Relaxed structures: Pnma BaI2(001) on P63/mmc MoSe2(0001)

3 cells of BaI2(001) on 14 of MoSe2(0001), with [100] along [5-4-10]; the film is strained by −1.6% and −4.3% in the plane and +3.0% along its normal. The learned potential PET-MAD placed the film on the substrate, for up to three pairs of terminations. DFT then relaxed up to 6 Å on each side of the interface, with the rest of the substrate held and the rest of the film rigid, and the same atoms of each slab alone.

The interface (24 Ba, 48 I, 56 Mo and 112 Se atoms), relaxed in r2SCAN+rVV10:
240
Lattice="-1.655 8.5995 0 -14.8948 -2.8665 0 0 0 60.48" pbc="T T F"
Se -13.235 -1.911 7.069
Se -14.89 0.955 7.069
Se -11.58 0.955 7.069
Se -8.27 0.955 7.069
Se -4.96 0.955 7.069
Se -1.65 0.955 7.069
Se -13.235 3.822 7.069
Se -9.925 3.822 7.069
Se -6.615 3.822 7.069
Se -3.305 3.822 7.069
Se -11.58 6.688 7.069
Se -8.27 6.688 7.069
Se -4.96 6.688 7.069
Se -1.65 6.688 7.069
Mo -14.892 -0.956 8.724
Mo -11.582 -0.956 8.724
Mo -8.272 -0.956 8.724
Mo -13.237 1.91 8.724
Mo -9.927 1.91 8.724
Mo -6.617 1.91 8.724
Mo -3.307 1.91 8.724
Mo -14.892 4.777 8.724
Mo -11.582 4.777 8.724
Mo -8.272 4.777 8.724
Mo -4.962 4.777 8.724
Mo -1.652 4.777 8.724
Mo -6.617 7.643 8.724
Mo -3.307 7.643 8.724
Se -13.237 -1.912 10.372
Se -14.892 0.954 10.372
Se -11.583 0.954 10.372
Se -8.273 0.954 10.372
Se -4.963 0.954 10.372
Se -1.653 0.954 10.372
Se -13.237 3.82 10.372
Se -9.928 3.821 10.372
Se -6.617 3.82 10.372
Se -3.308 3.82 10.372
Se -11.583 6.687 10.372
Se -8.273 6.687 10.372
Se -4.962 6.687 10.372
Se -1.653 6.687 10.372
Se -14.895 -0.955 13.657
Se -11.585 -0.956 13.657
Se -8.275 -0.956 13.657
Se -4.965 -0.956 13.657
Se -13.24 1.911 13.657
Se -9.93 1.911 13.657
Se -6.62 1.911 13.657
Se -3.31 1.911 13.657
Se -14.895 4.777 13.657
Se -11.585 4.777 13.657
Se -8.275 4.777 13.657
Se -4.965 4.777 13.657
Se -1.655 4.777 13.657
Se -3.31 7.644 13.657
Mo -13.24 -1.911 15.317
Mo -9.93 -1.911 15.317
Mo -14.895 0.956 15.317
Mo -11.585 0.956 15.317
Mo -8.275 0.956 15.317
Mo -4.965 0.955 15.317
Mo -1.655 0.956 15.317
Mo -13.24 3.822 15.317
Mo -9.93 3.822 15.317
Mo -6.62 3.822 15.317
Mo -3.31 3.822 15.317
Mo -8.275 6.688 15.317
Mo -4.965 6.688 15.317
Mo -1.655 6.688 15.317
Se -14.895 -0.955 16.976
Se -11.585 -0.956 16.976
Se -8.275 -0.956 16.976
Se -4.965 -0.956 16.976
Se -13.24 1.911 16.976
Se -9.93 1.911 16.976
Se -6.62 1.911 16.976
Se -3.31 1.911 16.976
Se -14.895 4.777 16.976
Se -11.585 4.777 16.976
Se -8.275 4.777 16.976
Se -4.965 4.777 16.976
Se -1.655 4.777 16.976
Se -3.31 7.644 16.976
Se -13.24 -1.911 20.22
Se -9.93 -1.911 20.22
Se -14.895 0.956 20.22
Se -11.585 0.956 20.22
Se -8.275 0.956 20.22
Se -4.965 0.955 20.22
Se -1.655 0.956 20.22
Se -13.24 3.822 20.22
Se -9.93 3.822 20.22
Se -6.62 3.822 20.22
Se -3.31 3.822 20.22
Se -8.275 6.688 20.22
Se -4.965 6.688 20.22
Se -1.655 6.688 20.22
Mo -14.895 -0.955 21.88
Mo -11.585 -0.956 21.88
Mo -8.275 -0.956 21.88
Mo -4.965 -0.956 21.88
Mo -13.24 1.911 21.88
Mo -9.93 1.911 21.88
Mo -6.62 1.911 21.88
Mo -3.31 1.911 21.88
Mo -14.895 4.777 21.88
Mo -11.585 4.777 21.88
Mo -8.275 4.777 21.88
Mo -4.965 4.777 21.88
Mo -1.655 4.777 21.88
Mo -3.31 7.644 21.88
Se -13.24 -1.911 23.539
Se -9.93 -1.911 23.539
Se -14.895 0.956 23.539
Se -11.585 0.956 23.539
Se -8.275 0.956 23.539
Se -4.965 0.955 23.539
Se -1.655 0.956 23.539
Se -13.24 3.822 23.539
Se -9.93 3.822 23.539
Se -6.62 3.822 23.539
Se -3.31 3.822 23.539
Se -8.275 6.688 23.539
Se -4.965 6.688 23.539
Se -1.655 6.688 23.539
Se -14.904 -0.951 26.793
Se -11.587 -0.959 26.785
Se -8.29 -0.951 26.781
Se -4.96 -0.941 26.787
Se -13.244 1.914 26.792
Se -9.934 1.919 26.78
Se -6.621 1.902 26.767
Se -3.308 1.918 26.798
Se -14.898 4.769 26.803
Se -11.598 4.771 26.802
Se -8.294 4.786 26.762
Se -4.955 4.788 26.769
Se -1.654 4.783 26.799
Se -3.306 7.651 26.806
Mo -13.246 -1.906 28.44
Mo -9.935 -1.911 28.448
Mo -11.581 0.954 28.437
Mo -8.279 0.964 28.436
Mo -4.97 0.97 28.449
Mo -9.931 3.822 28.447
Mo -6.628 3.823 28.398
Mo -8.281 6.699 28.422
Mo -4.971 6.69 28.445
Mo -14.895 0.955 28.454
Mo -1.66 0.965 28.461
Mo -13.246 3.813 28.468
Mo -3.315 3.828 28.451
Mo -1.658 6.686 28.462
Se -14.89 -0.954 30.112
Se -11.589 -0.956 30.102
Se -4.978 -0.952 30.102
Se -8.274 -0.949 30.1
Se -13.225 1.888 30.101
Se -9.928 1.91 30.103
Se -6.633 1.934 30.088
Se -3.322 1.924 30.122
Se -14.902 4.794 30.111
Se -11.582 4.779 30.118
Se -8.256 4.793 30.057
Se -5 4.769 30.064
Se -1.657 4.771 30.121
Se -3.319 7.648 30.119
I -14.016 3.018 33.346
I -9.058 3.898 33.358
I -3.993 4.908 33.378
I -10.938 0.439 33.823
I -5.929 1.364 33.849
I -1.007 2.368 33.844
Ba -11.931 5.653 33.796
Ba -6.95 6.56 33.8
Ba -2 7.597 33.791
I -12.946 -2.427 35.794
I -7.972 -1.496 35.781
I -3.014 -0.542 35.791
Ba -13.587 0.883 36.218
Ba -8.62 1.811 36.223
Ba -3.637 2.772 36.24
I -6.594 4.684 36.848
I -11.567 3.749 36.852
I -1.624 5.67 36.859
I -10.726 -0.569 38.583
I -5.761 0.387 38.583
I -0.796 1.342 38.583
Ba -14.398 5.145 39.054
Ba -9.434 6.101 39.054
Ba -4.468 7.056 39.054
I -13.755 1.753 39.666
I -8.79 2.708 39.666
I -3.825 3.664 39.666
I -11.752 4.757 41.223
I -6.787 5.712 41.223
I -1.822 6.668 41.223
Ba -11.107 1.362 41.834
Ba -6.142 2.318 41.834
Ba -1.177 3.273 41.834
I -13.127 -1.521 42.306
I -8.162 -0.565 42.306
I -3.197 0.39 42.306
I -13.953 2.779 44.093
I -8.988 3.735 44.093
I -4.023 4.69 44.093
Ba -11.934 5.663 44.566
Ba -6.969 6.619 44.566
Ba -2.004 7.574 44.566
I -10.925 0.457 45.175
I -5.96 1.412 45.175
I -0.995 2.368 45.175
I -14.582 6.053 46.734
I -9.617 7.008 46.734
I -4.652 7.964 46.734
Ba -13.574 0.847 47.344
Ba -8.609 1.802 47.344
Ba -3.644 2.758 47.344
I -11.555 3.732 47.815
I -6.59 4.687 47.815
I -1.625 5.643 47.815
I -10.727 -0.587 49.568
I -5.763 0.368 49.568
I -0.798 1.324 49.568
Ba -14.412 5.163 50.239
Ba -9.447 6.119 50.239
Ba -4.482 7.074 50.239
I -13.771 1.825 50.59
I -8.806 2.78 50.59
I -3.841 3.736 50.59
Ba -11.088 1.265 52.542
Ba -6.123 2.221 52.542
Ba -1.158 3.176 52.542
I -11.751 4.728 52.536
I -6.787 5.683 52.536
I -1.821 6.639 52.536
I -13.177 -1.256 53.42
I -8.212 -0.301 53.42
I -3.247 0.655 53.42

The strained slab of Pnma BaI2(001) alone (24 Ba and 48 I atoms), relaxed in r2SCAN+rVV10:
72
Lattice="-1.655 8.5995 0 -14.8948 -2.8665 0 0 0 33.6" pbc="T T F"
I -13.999 3.031 6.565
I -9.034 3.983 6.581
I -4.066 4.937 6.577
I -10.921 0.404 7.474
I -5.95 1.356 7.473
I -0.982 2.317 7.469
Ba -11.909 5.546 7.475
Ba -6.943 6.497 7.478
Ba -1.978 7.457 7.473
I -12.939 -2.481 9.42
I -7.975 -1.524 9.418
I -3.009 -0.568 9.419
Ba -13.575 0.855 9.771
Ba -8.61 1.814 9.76
Ba -3.643 2.77 9.76
I -11.55 3.7 10.43
I -6.584 4.653 10.435
I -1.621 5.609 10.429
I -10.728 -0.571 12.197
I -5.763 0.385 12.197
I -0.798 1.34 12.197
Ba -14.401 5.143 12.669
Ba -9.436 6.099 12.669
Ba -4.471 7.054 12.669
I -13.757 1.751 13.28
I -8.792 2.706 13.28
I -3.827 3.662 13.28
I -11.754 4.755 14.838
I -6.79 5.71 14.838
I -1.824 6.666 14.838
Ba -11.109 1.36 15.448
Ba -6.144 2.316 15.448
Ba -1.179 3.271 15.448
I -13.129 -1.523 15.92
I -8.164 -0.567 15.92
I -3.199 0.388 15.92
I -13.955 2.777 17.708
I -8.99 3.733 17.708
I -4.025 4.688 17.708
Ba -11.936 5.661 18.18
Ba -6.971 6.617 18.18
Ba -2.006 7.572 18.18
I -10.927 0.455 18.79
I -5.962 1.41 18.79
I -0.997 2.366 18.79
I -14.584 6.051 20.348
I -9.619 7.006 20.348
I -4.654 7.962 20.348
Ba -13.576 0.845 20.959
Ba -8.611 1.8 20.959
Ba -3.646 2.756 20.959
I -11.557 3.73 21.43
I -6.592 4.685 21.43
I -1.627 5.641 21.43
I -10.73 -0.589 23.183
I -5.765 0.366 23.183
I -0.8 1.322 23.183
Ba -14.414 5.161 23.854
Ba -9.449 6.117 23.854
Ba -4.484 7.072 23.854
I -13.773 1.822 24.205
I -8.808 2.778 24.205
I -3.843 3.734 24.205
Ba -11.09 1.263 26.156
Ba -6.125 2.219 26.156
Ba -1.16 3.174 26.156
I -11.754 4.726 26.151
I -6.789 5.681 26.151
I -1.824 6.637 26.151
I -13.179 -1.258 27.035
I -8.214 -0.303 27.035
I -3.249 0.653 27.035
